Relaxed point defects in SiSn2Cu6S9 (C2)

Each is one defect in a periodic cell, named by the atoms that it adds and removes. Nearby atoms may have rearranged, and its site needn't be the most stable one. Unless it was free, the lattice is the bulk crystal's, which may come from another functional.

One interstitial Sn atom (Cu18S27Si3Sn7, charge +1, atomic moments summing to 0.8 μB), loosely relaxed in r2SCAN+rVV10:
55
Lattice="5.3133 2.6658 7.9677 2.6712 5.3316 -7.9815 -7.9844 7.9973 0.0138" pbc="T T T"
Sn -0.809 9.492 -6.433
Cu -2.779 13.211 -5.438
Sn -0.995 11.572 -4.246
S 1.291 6.911 -4.01
S -3.993 11.824 -4.023
S -1.646 9.048 -3.714
Cu -2.449 5.249 -2.653
Sn 2.761 5.382 -2.694
Sn -5.108 7.983 -2.681
Cu 0.043 2.686 -2.619
Cu -0.058 8.042 -2.566
Cu -0.009 13.433 -2.563
Cu -2.757 10.602 -2.458
S 1.272 4.049 -1.253
S -1.203 6.561 -1.259
S 4.12 6.737 -1.291
S 1.225 9.396 -1.254
S -1.27 11.973 -1.205
S -4.021 9.398 -1.094
Cu 2.565 7.91 -0.159
Cu -2.523 8.012 -0.116
Si 0.027 0.114 -0.007
Si 0.076 5.434 -0.009
Si 0.033 10.781 -0.038
Cu -2.654 13.318 -0.004
Cu 2.503 2.66 0.055
S -0.953 3.982 1.085
S 6.808 6.674 1.144
S -3.974 6.821 1.141
S 3.883 9.259 1.146
S -1.124 9.353 1.139
S 3.892 4.07 1.208
S 1.356 6.595 1.222
S 1.303 11.908 1.221
S 1.229 1.237 1.298
Cu 0.157 8.051 2.444
Cu 0.021 13.282 2.486
Cu 0.082 2.703 2.603
Cu 2.592 5.29 2.593
Sn 5.245 7.97 2.61
Cu 2.519 10.496 2.605
Sn -2.728 10.679 2.558
S 1.485 3.848 3.93
S -1.213 6.959 3.94
S 3.978 6.492 3.991
S 1.471 9.078 3.977
S -4.056 9.245 3.975
S -1.3 12.133 3.964
Sn 0.098 5.342 5.174
Cu 2.751 2.606 5.299
S 4.157 3.869 6.607
S 1.45 6.694 6.626
S -1.427 9.391 6.783
Cu 2.651 5.063 7.692
Cu -0.022 8.033 7.909

S in place of one Cu atom (Cu17S28Si3Sn6, charge +1), loosely relaxed in r2SCAN+rVV10:
54
Lattice="5.3133 2.6658 7.9677 2.6712 5.3316 -7.9815 -7.9844 7.9973 0.0138" pbc="T T T"
Sn -0.1 10.638 -5.35
Cu -2.832 13.126 -5.256
S 1.297 6.854 -4.002
S -1.426 9.192 -3.96
S -3.995 11.717 -3.924
Sn 2.719 5.307 -2.652
Cu -0.077 2.73 -2.563
Cu -2.568 5.279 -2.626
Cu -0.05 8.048 -2.596
Cu -2.554 10.598 -2.583
S -1.258 6.591 -1.285
S 4.021 6.806 -1.321
S -1.24 11.962 -1.298
S 1.158 4.06 -1.174
S -3.685 9.225 -1.161
S 1.192 9.39 -1.206
Cu -2.575 13.427 -0.181
Si -0.066 0.098 -0.007
Si 0 5.469 -0.022
Cu 2.6 7.993 -0.024
Si 0.012 10.824 -0.022
Cu 2.601 13.309 -0.019
Cu -2.462 7.799 0.151
S -4.663 10.261 0.322
S -1.183 4.02 1.173
S 4.049 4.434 1.214
S 1.237 6.643 1.243
S 6.759 6.653 1.155
S -1.154 9.391 1.199
S 3.859 9.449 1.216
S -4.113 6.726 1.28
S 1.258 11.948 1.261
S 1.126 1.082 1.398
Sn -2.909 10.628 2.498
Cu 0.06 2.692 2.557
Cu 2.584 5.361 2.594
Cu 0.049 8.038 2.582
Sn 5.187 8.029 2.572
Cu 2.491 10.594 2.622
Cu -0.05 13.268 2.566
S 1.434 3.891 3.91
S 3.899 6.571 4.01
S -1.365 6.856 3.986
S -4.135 9.181 3.99
S 1.413 9.188 4.01
S -1.482 12.16 3.967
Cu 2.731 2.628 5.271
Sn 0.116 5.351 5.306
Sn 0.003 10.694 5.26
Cu -2.719 8.092 5.351
S 4.022 3.921 6.699
S 1.398 6.756 6.743
S -1.476 9.368 6.799
Cu 2.678 5.297 7.922

Cu in place of one S atom (Cu19S26Si3Sn6, charge +1), loosely relaxed in r2SCAN+rVV10:
54
Lattice="5.3133 2.6658 7.9677 2.6712 5.3316 -7.9815 -7.9844 7.9973 0.0138" pbc="T T T"
Si 2.609 5.412 -7.949
Cu -5.318 10.759 -5.338
Cu -2.772 13.183 -5.326
Sn -0.068 5.557 -5.171
S -1.341 9.139 -4.077
Cu 1.347 7.275 -3.933
S -3.856 11.783 -3.916
Sn 2.786 5.489 -2.82
Sn -5.22 7.951 -2.653
Cu -0.093 2.751 -2.559
Cu 5.447 7.862 -2.566
Cu -2.473 10.475 -2.61
Cu -0.075 13.349 -2.57
Cu -0.309 8.306 -2.329
S -1.224 6.51 -1.329
S 1.276 4.029 -1.238
S 4.125 6.671 -1.188
S -3.914 9.373 -1.233
S -1.26 11.887 -1.234
S 1.238 9.377 -1.116
Si 0.084 5.416 -0.055
Cu -2.554 7.933 -0.111
Cu 5.289 10.589 -0.085
Cu 2.566 2.58 -0.025
Cu 2.64 7.9 -0.044
Cu -2.607 13.247 0.017
Cu 2.598 13.308 0.009
Si 0.005 10.809 0.07
S -1.184 3.99 1.106
S 3.882 4.014 1.217
S 6.711 6.715 1.229
S -4.056 6.764 1.2
S -1.182 9.331 1.202
S 3.855 9.363 1.179
S 1.275 1.196 1.281
S 1.269 6.56 1.281
S 1.235 11.974 1.33
Cu 0.284 2.886 2.352
Cu 2.508 10.544 2.54
Cu 2.496 5.144 2.633
Sn -2.726 5.355 2.56
Cu 0.062 8.014 2.569
Sn -2.788 10.642 2.652
S 3.907 6.467 3.909
S 1.411 3.74 4.032
S -1.365 6.852 4.007
S 1.453 9.148 3.972
S -4.092 9.165 4.024
S -1.386 12.158 4.031
Sn 0.105 5.351 5.329
Cu 2.763 7.837 5.269
S 4.06 3.93 6.717
S 1.384 6.755 6.748
S -1.5 9.344 6.826

Cu in place of one S atom (Cu19S26Si3Sn6, charge -1), loosely relaxed in r2SCAN+rVV10:
54
Lattice="5.3133 2.6658 7.9677 2.6712 5.3316 -7.9815 -7.9844 7.9973 0.0138" pbc="T T T"
Si 2.608 5.43 -7.932
Cu -5.281 10.754 -5.319
Cu -2.787 13.19 -5.309
Sn -0.109 5.722 -5.222
S -1.42 9.129 -4.116
Cu 1.346 7.27 -3.924
S -3.838 11.78 -3.875
Sn 2.842 5.577 -2.827
Cu -0.069 2.785 -2.6
Cu 5.441 7.862 -2.568
Sn -5.209 7.951 -2.643
Cu -2.462 10.458 -2.601
Cu -0.09 13.332 -2.553
Cu -0.376 8.33 -2.378
S -1.244 6.528 -1.319
S 1.286 4.037 -1.228
S 1.202 9.327 -1.15
S -3.913 9.364 -1.214
S -1.255 11.864 -1.216
S 4.218 6.628 -1.123
Si 0.07 5.394 -0.086
Cu 2.588 7.794 -0.098
Cu -2.573 7.921 -0.07
Cu 5.289 10.562 -0.071
Cu 2.591 2.607 -0.004
Cu 2.606 13.311 0.004
Si 0.006 10.776 0.061
Cu -2.517 13.229 0.098
S -1.197 3.987 1.092
S 3.752 9.341 1.074
S 3.915 4.02 1.238
S -4.066 6.752 1.231
S -1.184 9.314 1.213
S 1.283 1.208 1.285
S 1.245 6.525 1.263
S 6.753 6.781 1.284
S 1.217 11.974 1.301
Cu 0.277 2.912 2.349
Cu 2.461 10.492 2.509
Cu 2.536 5.194 2.63
Sn -2.739 5.323 2.572
Cu 0.065 7.976 2.562
Sn -2.782 10.645 2.674
S 3.941 6.532 3.871
S 1.437 3.764 4.01
S -1.37 6.839 4.016
S 1.44 9.128 3.969
S -4.093 9.16 4.039
S -1.365 12.173 4.032
Sn 0.108 5.32 5.338
Cu 2.767 7.834 5.273
S 4.084 3.956 6.706
S 1.38 6.749 6.739
S -1.515 9.351 6.832

Cu in place of one S atom (Cu19S26Si3Sn6, charge -3), relaxed in r2SCAN+rVV10:
54
Lattice="5.3133 2.6658 7.9677 2.6712 5.3316 -7.9815 -7.9844 7.9973 0.0138" pbc="T T T"
Si 2.634 5.405 -7.944
Sn -0.259 10.316 -5.511
Cu -5.319 10.773 -5.352
Cu -2.736 13.212 -5.28
Sn 0.166 5.655 -4.962
S 1.492 8.232 -4.187
S -3.986 11.934 -3.909
S -1.719 9.293 -3.826
Sn 2.549 5.725 -3.015
Sn 2.648 10.405 -2.899
Sn -5.202 7.925 -2.672
Cu -0.221 8.027 -2.625
Cu -0.001 13.264 -2.603
Cu -0.031 2.813 -2.545
Cu -2.736 10.753 -2.457
S 1.367 4.1 -1.295
S -1.176 6.441 -1.288
S 4.042 6.792 -1.312
S -3.921 9.289 -1.18
S -1.269 11.951 -1.197
S 1.108 9.357 -1.077
Cu 2.601 2.64 -0.105
Cu 5.315 5.395 -0.084
Cu -2.607 7.745 -0.086
Cu 5.068 10.428 -0.083
Cu 2.646 7.991 0.012
Cu 2.578 13.182 -0.019
Si 0.003 5.16 0.071
Si -0.029 10.776 0.059
S 3.943 4.038 1.137
S 1.395 1.169 1.189
S 1.253 6.584 1.176
S -4.147 6.683 1.239
S 6.723 6.745 1.187
S -1.231 9.295 1.193
S 3.865 9.325 1.403
S 1.188 11.913 1.36
Cu -1.035 3.723 1.501
Cu 2.769 5.479 2.387
Cu -0.005 7.874 2.547
Sn -2.779 10.65 2.633
Cu 0.739 2.523 2.74
Cu 2.482 10.557 2.714
S 1.88 4.055 3.916
S 4.003 6.572 3.929
S -1.475 6.701 3.898
S 1.362 9.015 3.988
S -1.386 12.172 4.042
S -4.034 9.179 4.057
Cu 2.799 2.637 5.392
Cu 2.75 7.792 5.359
S 1.252 6.578 6.633
S 4.085 4.021 6.809
S -1.5 9.341 6.808

Cu in place of one Si atom (Cu19S27Si2Sn6, charge -3), relaxed in r2SCAN+rVV10:
54
Lattice="5.3133 2.6658 7.9677 2.6712 5.3316 -7.9815 -7.9844 7.9973 0.0138" pbc="T T T"
Sn -0.077 10.651 -5.393
Cu -2.753 13.348 -5.338
S 1.308 6.815 -4.051
S -1.386 9.199 -3.968
S -3.842 11.815 -4.02
Sn 2.757 5.286 -2.723
Cu -0.097 2.696 -2.569
Cu -2.565 5.292 -2.624
Sn -5.231 7.871 -2.555
Cu -0.005 7.998 -2.62
Cu -2.572 10.57 -2.619
Cu -0.01 13.348 -2.549
S 4.073 6.691 -1.29
S -1.237 6.607 -1.239
S -3.923 9.392 -1.222
S 1.202 9.39 -1.198
S -1.268 11.915 -1.236
S 1.207 4.006 -1.149
Cu 2.626 7.943 -0.07
Cu -0.043 0.13 0.014
Si 0.014 5.431 -0.004
Cu -2.639 7.952 -0.007
Si 0.001 10.79 0.017
Cu -2.634 13.31 0.007
Cu 2.575 13.342 0.01
Cu 2.642 2.637 0.076
S -1.162 3.985 1.141
S 6.756 6.597 1.248
S -1.197 9.367 1.215
S 3.915 9.412 1.166
S 1.353 1.307 1.317
S 3.91 4.099 1.27
S 1.265 6.601 1.255
S -4.123 6.767 1.281
S 1.253 11.92 1.291
Cu 0.083 2.658 2.483
Sn 5.216 7.926 2.509
Cu 2.539 5.301 2.645
Cu 0.05 8.017 2.584
Cu 2.603 10.595 2.571
Cu 0.009 13.31 2.632
Sn -2.797 10.687 2.718
S 1.355 3.833 3.914
S 1.457 9.198 3.944
S 3.916 6.57 4.013
S -1.349 6.839 4.014
S -4.065 9.194 4.102
S -1.327 12.135 4.084
Cu 2.69 2.673 5.316
Sn 0.201 5.382 5.345
S 3.968 3.971 6.609
S 1.406 6.833 6.802
S -1.45 9.322 6.795
Cu 2.719 5.313 7.832

Cu in place of one Si atom (Cu19S27Si2Sn6, charge -1, atomic moments summing to 1.8 μB), loosely relaxed in r2SCAN+rVV10:
54
Lattice="5.3133 2.6658 7.9677 2.6712 5.3316 -7.9815 -7.9844 7.9973 0.0138" pbc="T T T"
Sn -0.089 10.647 -5.394
Cu -2.777 13.338 -5.337
S 1.301 6.842 -4.003
S -1.401 9.202 -3.981
S -3.868 11.824 -4.01
Sn 2.787 5.334 -2.701
Cu -0.088 2.703 -2.573
Cu -2.584 5.304 -2.625
Sn -5.234 7.864 -2.58
Cu -0.048 8.041 -2.6
Cu -2.58 10.577 -2.631
Cu -0.052 13.341 -2.6
S 1.226 4.02 -1.196
S -1.242 6.594 -1.243
S 4.076 6.727 -1.244
S -3.931 9.387 -1.245
S 1.2 9.378 -1.171
S -1.274 11.916 -1.244
Cu -0.003 0.087 0.014
Cu 2.608 2.616 0.042
Si 0.02 5.444 -0.003
Cu -2.644 7.952 -0.031
Cu 2.63 7.985 -0.006
Si -0.011 10.793 0.02
Cu -2.647 13.285 0.024
Cu 2.604 13.307 0.003
S -1.148 3.984 1.171
S 6.756 6.589 1.233
S -1.202 9.347 1.201
S 3.937 9.429 1.199
S 1.329 1.319 1.321
S 3.874 4.075 1.253
S 1.262 6.605 1.267
S -4.108 6.765 1.265
S 1.247 11.937 1.283
Sn 5.23 7.929 2.539
Cu 0.113 2.675 2.565
Cu 2.558 5.319 2.635
Cu 0.05 8.03 2.58
Cu 2.584 10.611 2.559
Cu -0.002 13.313 2.633
Sn -2.782 10.683 2.67
S 1.465 9.2 3.935
S 1.422 3.859 3.963
S 3.904 6.567 4.022
S -1.348 6.822 3.99
S -4.08 9.205 4.057
S -1.342 12.127 4.062
Sn 0.146 5.358 5.349
Cu 2.752 2.666 5.351
S 4.022 3.975 6.639
S -1.434 9.265 6.745
S 1.413 6.781 6.773
Cu 2.725 5.286 7.835

Cu in place of one Si atom (Cu19S27Si2Sn6, charge -2, atomic moments summing to 0.9 μB), loosely relaxed in r2SCAN+rVV10:
54
Lattice="5.3133 2.6658 7.9677 2.6712 5.3316 -7.9815 -7.9844 7.9973 0.0138" pbc="T T T"
Sn -0.081 10.658 -5.407
Cu -2.814 13.354 -5.346
S 1.299 6.84 -4.015
S -1.39 9.202 -3.985
S -3.869 11.821 -3.998
Sn 2.792 5.344 -2.702
Cu -0.091 2.717 -2.569
Cu -2.565 5.301 -2.628
Sn -5.242 7.855 -2.563
Cu -0.039 8.033 -2.603
Cu -2.564 10.573 -2.631
Cu -0.052 13.34 -2.595
S -3.928 9.389 -1.25
S 1.23 4.034 -1.207
S -1.244 6.603 -1.239
S 4.089 6.716 -1.234
S 1.204 9.384 -1.176
S -1.272 11.915 -1.238
Cu 2.597 2.615 0.032
Si 0.023 5.443 -0.011
Cu -2.643 7.96 -0.02
Cu 2.632 7.981 -0.015
Si -0.005 10.795 0.021
Cu -2.637 13.272 0.04
Cu 2.597 13.315 0.004
S -1.138 3.987 1.166
S -1.199 9.357 1.206
S 3.942 9.435 1.183
S 1.3 1.315 1.286
S 3.873 4.06 1.254
S 1.262 6.605 1.26
S 6.762 6.563 1.268
S -4.126 6.777 1.27
S 1.249 11.926 1.291
Sn 5.235 7.927 2.515
Cu 0.123 2.681 2.562
Cu 2.563 5.317 2.632
Cu 0.05 8.026 2.582
Cu 2.593 10.6 2.565
Sn -2.791 10.683 2.686
Cu 0.001 13.282 2.656
S 1.463 9.198 3.941
S 1.425 3.858 3.965
S 3.916 6.575 4.006
S -1.349 6.828 3.996
S -4.084 9.191 4.055
S -1.351 12.112 4.083
Cu 2.761 2.647 5.346
Sn 0.163 5.368 5.347
S 4.015 3.998 6.635
S 1.406 6.804 6.769
S -1.446 9.267 6.756
Cu 2.732 5.328 7.839
Cu 5.255 2.725 7.964

Cu in place of one Sn atom (Cu19S27Si3Sn5, charge -3), loosely relaxed in r2SCAN+rVV10:
54
Lattice="5.3133 2.6658 7.9677 2.6712 5.3316 -7.9815 -7.9844 7.9973 0.0138" pbc="T T T"
Si 2.556 5.399 -7.906
Sn -0.088 10.628 -5.355
Cu -2.811 13.29 -5.362
S 1.247 6.805 -4.062
S -1.406 9.194 -3.954
S -3.914 11.847 -3.972
Sn 2.732 5.462 -2.758
Cu -2.447 5.205 -2.668
Cu 5.395 7.936 -2.654
Cu -0.145 2.805 -2.605
Cu -0.025 7.987 -2.61
Cu -2.595 10.579 -2.627
Cu -0.067 13.343 -2.565
S -3.945 9.342 -1.264
S 1.215 4.071 -1.201
S -1.261 6.584 -1.226
S 4.071 6.745 -1.222
S -1.281 11.9 -1.226
S 1.166 9.343 -1.136
Cu -5.422 10.576 -0.057
Si 0.041 5.47 0.008
Cu -2.645 7.951 -0.015
Cu 2.711 8.063 0.04
Cu 5.33 10.621 -0.036
Si -0.003 10.778 0.027
Cu -2.603 13.332 0.002
Cu 2.589 13.297 -0.014
S 1.226 1.26 1.248
S -1.142 4.02 1.184
S 3.882 4.022 1.173
S -1.201 9.342 1.219
S 1.296 6.609 1.264
S -4.101 6.735 1.269
S 6.691 6.778 1.264
S 4.034 9.361 1.298
S 1.236 11.922 1.3
Cu 2.598 10.52 2.535
Cu 0.053 2.674 2.632
Cu 2.708 5.349 2.594
Cu 0.057 8.007 2.585
Cu 5.282 8.039 2.599
Cu -0.02 13.384 2.567
Sn -2.789 10.712 2.671
S 1.497 3.885 3.897
S 4.029 6.64 3.871
S 1.541 9.109 3.935
S -1.34 6.812 4.036
S -4.081 9.185 4.028
S -1.414 12.247 4.041
Sn 0.081 10.567 5.235
Sn 0.171 5.264 5.367
S 4.061 3.937 6.712
S 1.413 6.773 6.73
S -1.528 9.37 6.846

Cu in place of one Sn atom (Cu19S27Si3Sn5, charge -2, atomic moments summing to 0.9 μB), loosely relaxed in r2SCAN+rVV10:
54
Lattice="5.3133 2.6658 7.9677 2.6712 5.3316 -7.9815 -7.9844 7.9973 0.0138" pbc="T T T"
Si 2.582 5.417 -7.924
Sn -0.103 10.628 -5.35
Cu -2.807 13.291 -5.367
S 1.263 6.787 -4.04
S -1.407 9.185 -3.956
S -3.903 11.843 -3.981
Sn 2.755 5.435 -2.75
Cu -0.132 2.843 -2.636
Cu -2.492 5.172 -2.636
Cu -0.023 7.981 -2.613
Cu -2.599 10.571 -2.633
Cu -0.077 13.353 -2.567
S 1.229 4.058 -1.202
S -1.256 6.584 -1.234
S 4.074 6.736 -1.234
S -3.943 9.361 -1.247
S 1.195 9.359 -1.179
S -1.279 11.901 -1.234
Cu 2.594 2.611 -0.031
Si 0.038 5.46 -0.003
Cu -2.645 7.95 -0.024
Cu 2.692 8.05 0.02
Cu 5.328 10.583 -0.024
Si 0.002 10.785 0.018
Cu -2.581 13.346 -0.003
Cu 2.585 13.304 -0.001
S 1.239 1.27 1.247
S -1.144 4.018 1.2
S 3.903 4.065 1.2
S 6.713 6.794 1.247
S -1.195 9.339 1.206
S 1.297 6.603 1.255
S -4.096 6.742 1.269
S 4.002 9.326 1.299
S 1.241 11.92 1.305
Cu 2.593 10.498 2.534
Cu 0.047 2.661 2.631
Cu 2.649 5.333 2.635
Cu 0.06 8.003 2.579
Cu 5.281 8.057 2.606
Sn -2.79 10.699 2.645
Cu -0.018 13.388 2.563
S 1.475 3.866 3.924
S 3.996 6.667 3.856
S -1.352 6.826 4.029
S 1.51 9.115 3.96
S -4.079 9.194 4.018
S -1.398 12.217 4.029
Cu 2.734 2.608 5.331
Sn 0.148 5.293 5.344
Sn 0.089 10.585 5.274
S 4.069 3.958 6.691
S 1.399 6.745 6.772
S -1.51 9.368 6.833

Si in place of one S atom (Cu18S26Si4Sn6, charge -2), loosely relaxed in r2SCAN+rVV10:
54
Lattice="5.3133 2.6658 7.9677 2.6712 5.3316 -7.9815 -7.9844 7.9973 0.0138" pbc="T T T"
Sn -0.079 10.554 -5.367
Cu -5.326 10.73 -5.354
Cu -2.785 13.194 -5.342
Sn -0.03 5.555 -5.204
Si 1.339 7.254 -4.017
S -1.489 9.235 -3.932
S -3.911 11.815 -3.921
Sn 2.699 5.532 -2.871
Sn -5.212 7.952 -2.652
Cu -0.09 2.749 -2.572
Cu -2.569 5.238 -2.646
Cu 5.436 7.886 -2.65
Sn 2.824 10.484 -2.634
Cu -0.008 13.284 -2.576
Cu -0.128 8.05 -2.543
Cu -2.609 10.589 -2.547
S -1.33 6.592 -1.252
S 4.107 6.686 -1.251
S 1.223 4.063 -1.228
S -3.917 9.345 -1.201
S -1.267 11.909 -1.212
S 1.118 9.364 -1.097
Cu 2.606 2.663 -0.078
Si 0.005 5.45 -0.081
Cu 2.63 7.93 -0.087
Si -0.019 0.089 0.043
Cu -2.622 7.953 0.044
Cu 2.61 13.235 0.004
Cu -2.615 13.296 -0.016
Si -0.005 10.803 0.071
S -1.091 4 1.136
S 1.347 1.215 1.214
S 3.905 4.054 1.206
S 1.236 6.611 1.204
S 6.75 6.711 1.198
S 3.859 9.371 1.184
S -4.078 6.68 1.267
S -1.205 9.355 1.256
S 1.226 11.949 1.346
Cu 0.221 2.69 2.536
Cu 2.606 5.372 2.497
Cu 0.029 7.956 2.578
Cu 2.578 10.576 2.613
Sn -2.827 10.66 2.675
S 1.621 3.871 3.894
S 3.921 6.56 3.948
S -1.323 6.722 4.024
S -4.054 9.112 4.04
S 1.422 9.136 3.953
S -1.391 12.176 4.038
S 4.072 3.912 6.731
S 1.373 6.697 6.711
S -1.474 9.328 6.826
Cu 2.684 5.301 7.942

Si in place of one S atom (Cu18S26Si4Sn6, charge -1, atomic moments summing to 0.7 μB), loosely relaxed in r2SCAN+rVV10:
54
Lattice="5.3133 2.6658 7.9677 2.6712 5.3316 -7.9815 -7.9844 7.9973 0.0138" pbc="T T T"
Sn -0.103 10.607 -5.358
Cu -5.286 10.698 -5.359
Sn -0.011 5.509 -5.285
Cu -2.783 13.203 -5.34
Si 1.34 7.206 -3.99
S -1.495 9.221 -3.971
S -3.883 11.792 -3.929
Sn 2.747 5.458 -2.825
Sn -5.202 7.964 -2.658
Cu -0.072 2.749 -2.57
Cu 5.428 7.869 -2.631
Cu -0.043 13.305 -2.578
Cu -0.143 8.088 -2.549
Cu -2.604 10.551 -2.54
S -1.287 6.585 -1.274
S 1.24 4.047 -1.207
S 4.113 6.653 -1.232
S -3.952 9.361 -1.182
S -1.27 11.902 -1.224
S 1.158 9.363 -1.132
Si 0.027 5.447 -0.066
Cu 2.625 7.906 -0.09
Cu 5.338 10.596 -0.053
Si -0.03 0.088 0.02
Cu 2.573 2.634 0.003
Cu -2.602 7.956 -0.007
Si 0.007 10.809 0.046
Cu -2.617 13.259 0.012
Cu 2.613 13.293 0.005
S -1.159 4.02 1.126
S 3.897 4.048 1.238
S 1.25 6.593 1.232
S 6.782 6.678 1.186
S -1.187 9.357 1.223
S 3.85 9.356 1.174
S 1.274 1.216 1.273
S -4.065 6.728 1.251
S 1.254 11.947 1.307
Cu 0.185 2.8 2.509
Cu 2.574 5.313 2.587
Cu 0.054 7.996 2.568
Cu 2.545 10.552 2.587
Sn -2.799 10.657 2.663
S 3.954 6.554 3.935
S 1.548 3.865 3.977
S -1.34 6.788 4.002
S -4.07 9.137 4.025
S 1.442 9.133 3.975
S -1.375 12.176 4.028
Sn 0.117 5.264 5.349
Cu 2.771 7.871 5.32
S 4.065 3.914 6.708
S 1.387 6.73 6.736
S -1.478 9.347 6.804

Si in place of one Cu atom (Cu17S27Si4Sn6, charge +3), relaxed in r2SCAN+rVV10:
54
Lattice="5.3133 2.6658 7.9677 2.6712 5.3316 -7.9815 -7.9844 7.9973 0.0138" pbc="T T T"
Si -2.684 13.265 -5.354
Sn -0.057 10.584 -5.26
S -3.798 11.908 -4.082
S 1.287 6.861 -3.98
S -1.445 9.141 -3.975
Sn -5.169 7.976 -2.717
Cu -2.532 10.586 -2.654
Cu -2.552 5.266 -2.608
Sn 2.724 5.421 -2.598
Cu 5.381 7.889 -2.613
Cu -0.1 8.014 -2.556
Cu -0.093 13.264 -2.634
Cu -0.06 2.699 -2.549
S -3.951 9.461 -1.278
S 1.173 4.039 -1.169
S -1.314 6.609 -1.207
S 4.088 6.746 -1.169
S 1.203 9.352 -1.197
S -1.286 11.916 -1.236
Cu -2.64 8.079 -0.062
Cu 2.615 2.682 -0.024
Si -0.01 5.502 0.029
Cu 2.619 7.991 0.003
Si 0.018 10.78 -0.023
Cu -2.643 13.272 0.011
Cu 2.56 13.291 -0.047
S -1.178 4.006 1.195
S 3.831 4.126 1.236
S 6.805 6.657 1.214
S -1.157 9.331 1.189
S 3.913 9.419 1.207
S 1.286 11.9 1.25
S 1.339 1.208 1.335
S 1.274 6.611 1.281
S -4.126 6.783 1.261
Sn -2.694 10.769 2.512
Cu 0.092 13.31 2.536
Cu 0.067 2.714 2.6
Cu 2.53 5.31 2.637
Cu 0.06 8.021 2.567
Sn 5.159 7.991 2.625
Cu 2.53 10.553 2.575
S -4.126 9.177 3.941
S 1.452 3.858 4
S 3.906 6.525 4.038
S -1.326 6.83 3.985
S 1.463 9.127 3.962
S -1.346 12.218 4.017
Sn 0.14 5.33 5.37
S 4.085 3.896 6.742
S -1.487 9.326 6.719
S 1.421 6.765 6.778
Si 5.29 2.659 7.935
Cu 2.697 5.295 7.93

Si in place of one Cu atom (Cu17S27Si4Sn6, charge +1), loosely relaxed in r2SCAN+rVV10:
54
Lattice="5.3133 2.6658 7.9677 2.6712 5.3316 -7.9815 -7.9844 7.9973 0.0138" pbc="T T T"
Sn -0.128 10.676 -5.311
Cu -2.776 13.207 -5.301
S 1.298 6.816 -3.981
S -1.437 9.181 -3.951
S -3.962 11.744 -4.036
Sn 2.787 5.287 -2.688
Cu -2.556 5.273 -2.595
Cu -0.058 8.043 -2.589
Cu -2.614 10.591 -2.63
Cu -0.008 13.31 -2.554
Cu 0.076 2.7 -2.516
S 4.001 6.862 -1.376
S -1.272 11.913 -1.28
S -1.203 6.549 -1.225
S -4.002 9.416 -1.198
S 1.194 9.378 -1.211
S 1.322 3.931 -1.013
Cu -2.516 13.543 -0.293
Si -0.043 0.118 -0.056
Cu -2.602 7.957 -0.005
Cu 2.581 7.976 -0.041
Si -0.013 10.786 -0.003
Cu 2.602 13.293 0
Si 0.03 5.44 0.088
Si -4.969 10.545 0.486
S 4.1 4.472 1.105
S -1.199 4.011 1.234
S -4.089 6.738 1.243
S 6.808 6.712 1.158
S -1.153 9.339 1.192
S 3.863 9.421 1.216
S 1.274 1.232 1.266
S 1.276 6.629 1.307
S 1.247 11.928 1.257
Sn -3.121 10.422 2.382
Cu 0.021 2.639 2.593
Cu 2.665 5.328 2.611
Cu 0.058 8.039 2.608
Sn 5.171 7.999 2.591
Cu 2.504 10.597 2.619
Cu -0.065 13.241 2.573
S 1.466 3.872 3.869
S -1.567 12.08 3.854
S -1.328 6.837 4.013
S 1.441 9.192 4.039
S 3.982 6.557 4.102
S -4.114 9.096 4.133
Cu 2.768 2.673 5.241
Sn -0.066 10.688 5.183
Sn 0.153 5.304 5.304
S 4.036 3.961 6.693
S 1.393 6.742 6.756
S -1.453 9.364 6.81
Cu 2.685 5.297 7.942

Si in place of one Cu atom (Cu17S27Si4Sn6, charge +2, atomic moments summing to 0.7 μB), loosely relaxed in r2SCAN+rVV10:
54
Lattice="5.3133 2.6658 7.9677 2.6712 5.3316 -7.9815 -7.9844 7.9973 0.0138" pbc="T T T"
Sn -0.12 10.558 -5.233
S -3.639 11.849 -4.225
S 1.311 6.881 -3.985
S -1.479 9.099 -3.934
Sn -5.171 8.008 -2.697
Sn 2.703 5.226 -2.623
Cu -2.549 5.27 -2.607
Cu 5.376 7.884 -2.616
Cu -0.079 7.993 -2.55
Cu -2.532 10.575 -2.622
Cu -0.091 13.268 -2.639
Cu -0.064 2.707 -2.54
S -3.994 9.513 -1.253
S -1.303 6.606 -1.199
S 4.049 6.719 -1.232
S 1.195 9.354 -1.214
S -1.294 11.932 -1.233
S 1.057 3.983 -1.008
Cu -2.614 8.135 -0.122
Cu 2.587 7.953 -0.043
Si 0.023 10.788 -0.041
Cu -2.663 13.303 -0.004
Cu 2.58 13.313 -0.036
Cu 2.594 2.695 0.075
Si -0.045 5.476 0.074
S -1.221 4.01 1.241
S 6.797 6.673 1.214
S -4.048 6.816 1.195
S -1.152 9.353 1.183
S 3.889 9.388 1.184
S 1.299 11.889 1.233
S 3.849 4.152 1.253
S 1.254 6.62 1.29
S 1.345 1.192 1.352
Sn -2.676 10.792 2.53
Cu 0.112 13.323 2.492
Cu 0.069 2.711 2.606
Cu 2.55 5.356 2.637
Si -5.291 7.905 2.573
Cu 0.047 8.028 2.574
Sn 5.194 8.055 2.643
Cu 2.525 10.526 2.574
S -4.111 9.188 3.918
S 1.467 3.876 3.986
S 3.935 6.556 4.034
S -1.343 6.82 3.98
S 1.438 9.131 3.984
S -1.321 12.26 4.022
Sn 0.138 5.329 5.357
S 4.073 3.889 6.746
S -1.488 9.332 6.726
S 1.416 6.761 6.771
Si 5.291 2.666 7.942
Cu 2.689 5.296 7.936
